Relaxed point defects in Sb2SO8 (P-1)

Each is one defect in a periodic cell, named by the atoms that it adds and removes. Nearby atoms may have rearranged, and its site needn't be the most stable one. Unless it was free, the lattice is the bulk crystal's, which may come from another functional.

S in place of one O atom (O63S9Sb16, charge +6), loosely relaxed in r2SCAN:
88
Lattice="0.0006 10.1276 0.1536 0.3542 -0.0624 -11.1883 -10.1281 5.0636 0.0707" pbc="T T T"
Sb -2.237 2.409 -11.078
Sb 0.174 4.932 -11.079
Sb -2.102 7.631 -11.067
O -1.227 0.82 -10.774
O -6.289 5.963 -10.765
O -1.33 5.982 -10.495
O -5.667 8.496 -10.529
O -0.44 8.472 -10.504
O -6.318 11.089 -10.515
O -0.644 3.335 -10.44
O -5.687 3.558 -9.831
O -4.061 5.435 -9.152
O -2.953 2.339 -9.136
O -7.898 7.556 -9.122
O -2.938 7.597 -9.085
O -9.124 10.251 -9.064
O -4.006 10.259 -9.059
O -8.16 12.468 -9.131
O -9.234 5.44 -8.998
S -6.354 4.177 -8.666
S -8.538 6.516 -8.392
S -3.503 6.515 -8.284
S -3.412 11.292 -8.211
S -8.629 11.358 -8.244
O -4.655 7.001 -7.499
O -2.249 10.762 -7.467
O -6.182 3.554 -7.405
O -2.474 5.9 -7.424
O -7.474 10.901 -7.436
O -9.69 11.901 -7.387
O -4.453 11.755 -7.271
O -8.449 6.594 -6.986
O -1.207 8.501 -6.199
O -6.496 8.558 -6.159
O -1.579 3.459 -6.039
O -9.074 9.133 -5.957
O -4.138 4.076 -5.925
O -3.873 9.187 -5.928
O -8.592 14.097 -5.771
O -0.519 0.879 -5.482
Sb -2.487 5.099 -5.493
Sb -4.947 7.629 -5.535
Sb -2.196 10.005 -5.53
Sb -7.442 10.1 -5.511
Sb -9.906 12.55 -5.397
O -6.066 5.943 -5.335
Sb -4.562 12.417 -5.328
Sb -0.013 2.721 -5.205
O -0.859 5.956 -4.994
O -5.859 11.123 -5.015
Sb -7.807 5.363 -4.943
O -3.508 6.589 -4.837
O -8.364 11.625 -4.788
O -3.039 11.551 -4.65
O -8.598 6.916 -4.229
O -5.287 3.176 -3.62
O -5.177 8.323 -3.577
O -2.196 9.234 -3.605
O -7.375 9.398 -3.554
O -2.591 4.271 -3.534
O 0.014 8.22 -3.523
O -0.312 3.387 -3.364
O -7.455 4.267 -3.308
S -6.266 8.852 -2.751
S -6.248 3.656 -2.651
S -1.128 8.73 -2.734
S -1.54 3.809 -2.623
O -6.813 7.678 -1.993
O -0.588 9.899 -1.969
O -1.997 2.622 -1.887
O -1.663 7.696 -1.861
O -5.768 9.895 -1.856
O -5.658 4.715 -1.824
O -1.119 4.9 -1.75
O -6.759 12.658 -1.688
O -4.022 6.821 -0.673
O -9.453 11.614 -0.635
O -9.161 6.647 -0.528
O -4.243 11.798 -0.364
O -8.614 9.241 -0.335
O -3.388 9.299 -0.3
O -3.499 4.134 -0.222
Sb -7.562 7.668 -0.126
O -8.387 14.246 -0.093
Sb -4.909 5.324 0.014
Sb -0.007 10.115 -0.046
Sb -7.897 12.418 0.036
Sb -5.059 10.142 0.133

S in place of one O atom (O63S9Sb16, charge +1, atomic moments summing to 0.7 μB), loosely relaxed in r2SCAN:
88
Lattice="0.0006 10.1276 0.1536 0.3542 -0.0624 -11.1883 -10.1281 5.0636 0.0707" pbc="T T T"
Sb -2.167 2.474 -11.143
Sb 0.354 5.012 -11.096
Sb -2.174 7.536 -11.065
Sb -4.7 10.073 -11.016
Sb -7.231 12.587 -10.971
O -1.252 0.861 -10.737
O -6.332 5.927 -10.683
O -1.254 5.943 -10.578
O -5.634 3.417 -10.51
O -0.558 3.411 -10.527
O -0.565 8.48 -10.453
O -6.318 10.985 -10.503
O -5.628 8.477 -10.449
O -2.908 2.409 -9.166
O -9.058 5.288 -9.103
O -4.037 5.29 -9.113
O -7.973 7.478 -9.08
O -2.989 7.5 -9.092
O -9.015 10.302 -9.052
O -3.956 10.324 -9.041
O -8.045 12.547 -9.005
S -8.535 6.38 -8.278
S -3.533 6.394 -8.287
S -8.545 11.41 -8.209
S -3.426 11.413 -8.212
O -9.632 6.922 -7.452
O -4.653 6.905 -7.466
O -7.442 5.854 -7.415
O -2.444 5.877 -7.427
O -7.421 10.917 -7.375
O -2.311 10.882 -7.394
O -9.672 11.873 -7.38
O -4.516 11.928 -7.365
O -6.396 3.289 -6.263
O -1.529 3.521 -6.227
O -1.394 8.475 -6.089
O -6.556 8.473 -6.028
O -3.959 9.209 -5.963
O -9.049 9.258 -5.983
O -4.05 4.161 -5.883
O -8.989 14.175 -5.925
Sb 0.043 2.65 -5.622
Sb -7.319 4.816 -5.6
Sb -2.445 5.102 -5.487
Sb 0.165 7.523 -5.484
Sb -4.918 7.61 -5.496
Sb -2.323 10.06 -5.463
Sb -7.426 10.127 -5.438
Sb -4.808 12.551 -5.387
O -0.704 0.906 -5.212
O -0.805 5.939 -5.003
O -5.915 5.996 -5.022
O -3.367 6.686 -4.851
O -5.79 10.965 -4.948
O -8.379 11.687 -4.783
O -3.217 11.667 -4.803
S -8.428 6.521 -4.194
O -0.25 3.336 -3.618
O -7.29 3.993 -3.642
O -5.083 3.027 -3.524
O -2.454 4.321 -3.533
O -5.189 8.296 -3.513
O -0.097 8.27 -3.515
O -7.405 9.328 -3.477
O -2.304 9.307 -3.512
S -6.208 3.559 -2.733
S -1.328 3.798 -2.728
S -6.276 8.81 -2.661
S -1.201 8.772 -2.674
O -1.803 2.642 -1.945
O -5.748 4.711 -1.942
O -0.799 4.87 -1.876
O -1.734 7.666 -1.864
O -6.785 7.685 -1.85
O -5.756 9.899 -1.829
O -0.682 9.873 -1.847
O -6.753 12.615 -1.73
O -9.188 6.656 -0.509
O -4.127 6.651 -0.511
O -3.429 4.153 -0.356
O -9.192 11.721 -0.417
O -4.132 11.729 -0.407
O -8.516 9.209 -0.346
O -3.441 9.205 -0.32
O -8.492 14.259 -0.247
Sb -10.112 5.061 0.068
Sb -5.063 5.062 0.069
Sb -7.589 7.613 0.111

S in place of one O atom (O63S9Sb16, charge +3, atomic moments summing to 0.8 μB), loosely relaxed in r2SCAN:
88
Lattice="0.0006 10.1276 0.1536 0.3542 -0.0624 -11.1883 -10.1281 5.0636 0.0707" pbc="T T T"
Sb -2.277 2.442 -11.13
Sb 0.174 4.966 -11.095
Sb -9.757 5.078 -11.025
Sb -7.282 7.628 -11.031
O -1.332 0.837 -10.821
O -6.238 6.036 -10.587
O -1.363 6 -10.615
O -0.7 3.378 -10.511
O -0.491 8.5 -10.47
O -5.676 8.573 -10.462
O -6.305 11.157 -10.535
O -5.669 3.694 -9.793
O -2.967 2.354 -9.168
O -3.747 5.472 -9.233
O -3.951 10.255 -9.156
O -7.956 7.448 -9.073
O -2.848 7.702 -9.11
O -8.204 12.425 -9.104
O -9.333 5.427 -9.027
O -9.241 10.25 -9.03
S -5.88 4.271 -8.409
S -8.102 6.078 -8.416
S -3.358 6.58 -8.319
S -3.433 11.29 -8.256
S -8.662 11.325 -8.215
O -4.551 6.991 -7.558
O -6.468 3.327 -7.504
O -2.293 10.75 -7.484
O -2.311 6.045 -7.43
O -7.512 10.811 -7.443
O -4.516 11.719 -7.37
O -9.692 11.889 -7.332
O -8.535 6.431 -6.977
O -1.488 3.473 -6.139
O -3.994 4.115 -6.14
O -6.535 8.434 -6.109
O -1.252 8.487 -6.085
O -9.068 9.184 -5.957
O -3.889 9.128 -5.897
O -8.619 14.023 -5.802
Sb -2.439 5.086 -5.547
O -6.013 5.841 -5.479
Sb -4.942 7.562 -5.534
Sb -7.426 10.045 -5.461
Sb -2.26 10.034 -5.502
O -0.567 0.846 -5.436
Sb 0.048 2.663 -5.353
Sb -4.755 12.482 -5.374
Sb -9.896 12.551 -5.347
Sb -7.829 5.419 -5.222
O -5.776 10.852 -4.959
O -0.839 5.95 -4.947
O -3.485 6.563 -4.831
O -8.333 11.613 -4.772
O -3.137 11.624 -4.796
O -8.567 6.888 -4.312
O -2.539 4.258 -3.589
O -0.313 3.277 -3.469
O -5.31 8.136 -3.514
O 0.025 8.282 -3.494
O -7.463 9.287 -3.497
O -2.149 9.389 -3.519
O -5.252 3.288 -3.444
O -7.444 4.377 -3.443
S -1.48 3.765 -2.698
S -6.359 8.75 -2.679
S -1.082 8.824 -2.668
S -6.341 3.786 -2.638
O -1.987 2.617 -1.929
O -1.668 7.722 -1.883
O -5.794 9.864 -1.887
O -0.998 4.848 -1.84
O -6.899 7.689 -1.803
O -0.519 9.878 -1.819
O -5.877 4.863 -1.729
O -6.912 12.787 -1.693
O -4.061 6.841 -0.656
O -9.439 11.664 -0.612
O -9.151 6.663 -0.494
O -3.434 9.313 -0.428
O -4.276 11.823 -0.425
O -3.569 4.138 -0.35
O -8.605 9.284 -0.239
Sb -4.944 5.337 0.042
O -8.392 14.311 0.032
Sb -2.468 7.746 0.052
Sb -5.083 10.163 0.076
Sb -7.911 12.497 0.103

S in place of one O atom (O63S9Sb16, charge +5, atomic moments summing to 0.7 μB), loosely relaxed in r2SCAN:
88
Lattice="0.0006 10.1276 0.1536 0.3542 -0.0624 -11.1883 -10.1281 5.0636 0.0707" pbc="T T T"
Sb -2.231 2.397 -11.078
Sb 0.192 4.928 -11.08
O -1.24 0.816 -10.73
O -6.263 5.952 -10.749
O -6.298 11.098 -10.57
O -1.33 5.956 -10.532
O -5.639 8.502 -10.475
O -0.434 8.451 -10.47
O -0.649 3.339 -10.435
O -5.638 3.584 -9.866
O -4.023 5.459 -9.156
O -2.941 2.336 -9.114
O -9.12 5.372 -9.069
O -7.849 7.489 -9.076
O -2.858 7.597 -9.093
O -3.989 10.26 -9.051
O -8.142 12.449 -9.143
O -9.144 10.257 -9.036
S -6.347 4.214 -8.714
S -8.971 6.723 -8.481
S -3.458 6.532 -8.292
S -3.406 11.288 -8.191
S -8.625 11.369 -8.235
O -6.176 3.566 -7.464
O -4.589 7.074 -7.52
O -2.446 5.901 -7.42
O -2.258 10.758 -7.419
O -7.48 10.917 -7.411
O -9.688 11.929 -7.384
O -4.461 11.743 -7.257
O -8.784 6.636 -7.019
O -1.252 8.484 -6.154
O -1.552 3.451 -6.086
O -6.512 8.571 -6.133
O -4.113 4.067 -5.952
O -9.096 9.226 -5.915
O -8.611 14.065 -5.862
O -3.907 9.204 -5.829
Sb -2.47 5.082 -5.496
O -6.07 5.92 -5.537
Sb -4.964 7.612 -5.542
Sb -2.214 9.997 -5.463
Sb -7.443 10.117 -5.47
O -0.544 0.844 -5.361
Sb -9.914 12.556 -5.387
Sb 0.036 2.688 -5.308
Sb -4.571 12.429 -5.316
Sb -7.826 5.394 -5.141
O -0.869 5.968 -4.966
O -5.871 11.146 -4.982
O -3.531 6.556 -4.848
O -8.366 11.653 -4.755
O -3.051 11.57 -4.631
O -8.538 6.93 -4.319
O -5.247 3.198 -3.624
O -2.554 4.244 -3.545
O -7.402 4.329 -3.453
O -5.271 8.174 -3.547
O 0.027 8.264 -3.515
O -2.18 9.28 -3.524
O -7.384 9.399 -3.515
O -0.309 3.294 -3.429
S -6.272 3.696 -2.715
S -1.491 3.753 -2.654
S -6.306 8.794 -2.705
S -1.089 8.761 -2.678
O -1.974 2.592 -1.891
O -6.894 7.703 -1.89
O -1.631 7.678 -1.854
O -5.712 9.848 -1.87
O -0.545 9.872 -1.864
O -5.701 4.727 -1.837
O -1.03 4.838 -1.788
O -6.829 12.691 -1.784
O -4.011 6.812 -0.666
O -9.45 11.614 -0.643
O -9.156 6.65 -0.494
O -4.234 11.784 -0.364
O -3.494 4.117 -0.257
O -8.591 9.25 -0.268
O -3.367 9.291 -0.31
O -8.364 14.246 -0.091
Sb -10.09 5.063 0.035
Sb -4.907 5.308 0.006
Sb -7.584 7.66 0.05
Sb -7.888 12.424 0.001
Sb -2.432 7.686 0.103
Sb -5.045 10.118 0.119

S in place of one Sb atom (O64S9Sb15, charge +1), loosely relaxed in r2SCAN:
88
Lattice="0.0006 10.1276 0.1536 0.3542 -0.0624 -11.1883 -10.1281 5.0636 0.0707" pbc="T T T"
Sb -4.729 5.007 -11.08
Sb -2.198 7.537 -11.051
Sb -4.721 10.075 -11.031
Sb 0.333 10.074 -11.01
Sb -7.259 12.59 -10.972
O -1.293 0.862 -10.715
O -6.339 5.943 -10.588
O -1.285 5.935 -10.63
O -6.347 10.981 -10.556
O -5.652 3.407 -10.519
O -0.596 3.415 -10.512
O -5.648 8.484 -10.45
O -0.588 8.478 -10.438
O -2.998 2.417 -9.174
O -3.99 5.245 -9.086
O -9.135 5.339 -9.058
O -8.025 7.523 -9.076
O -9.144 10.326 -9.054
O -2.934 7.449 -9.042
O -4.004 10.316 -9.044
O -7.994 12.487 -8.972
S -8.571 6.43 -8.271
S -3.462 6.327 -8.246
S -8.591 11.383 -8.207
S -3.498 11.419 -8.218
O -9.722 7.007 -7.467
O -2.356 5.79 -7.41
O -7.489 5.904 -7.414
O -4.57 6.831 -7.403
O -7.532 10.771 -7.365
O -2.36 10.911 -7.408
O -9.679 11.939 -7.376
O -4.599 11.894 -7.36
O -6.387 3.467 -6.165
O -6.443 8.484 -6.117
O -1.118 3.143 -5.97
O -3.805 3.978 -6.04
O -1.346 8.538 -6.048
O -9.148 8.939 -5.861
O -3.877 9.196 -5.883
O -8.987 14.23 -5.812
S -9.891 7.491 -5.703
Sb -7.397 5.005 -5.533
Sb -4.839 7.599 -5.467
Sb -2.269 10.166 -5.474
O -0.529 1.027 -5.374
Sb -2.354 5.01 -5.429
Sb -7.464 9.985 -5.437
Sb -9.936 12.594 -5.402
Sb -4.881 12.552 -5.38
O -0.723 5.873 -5.084
O -8.579 6.85 -5.144
O -5.932 6.048 -4.969
O -5.86 10.957 -4.984
O -3.341 6.569 -4.815
O -8.396 11.584 -4.828
O -3.266 11.67 -4.76
O -5.211 3.194 -3.579
O -2.303 4.162 -3.588
O -7.422 4.251 -3.586
O -0.083 8.181 -3.487
O -5.161 8.268 -3.49
O -7.408 9.23 -3.506
O -2.188 9.416 -3.527
O -0.059 3.163 -3.423
S -6.311 3.714 -2.74
S -1.178 3.663 -2.705
S -6.283 8.752 -2.664
S -1.162 8.776 -2.668
O -1.803 2.581 -1.894
O -5.798 4.805 -1.907
O -0.82 4.833 -1.857
O -6.795 7.63 -1.854
O -1.796 7.712 -1.883
O -0.578 9.834 -1.834
O -5.807 9.865 -1.836
O -6.869 12.738 -1.789
O -9.21 6.66 -0.471
O -4.166 6.669 -0.473
O -3.474 4.154 -0.375
O -9.221 11.731 -0.416
O -4.161 11.726 -0.427
O -8.527 9.208 -0.334
O -3.455 9.21 -0.304
O -8.503 14.289 -0.134
Sb -2.552 2.544 0.031
Sb -0.035 5.063 0.052
Sb -7.599 7.608 0.108
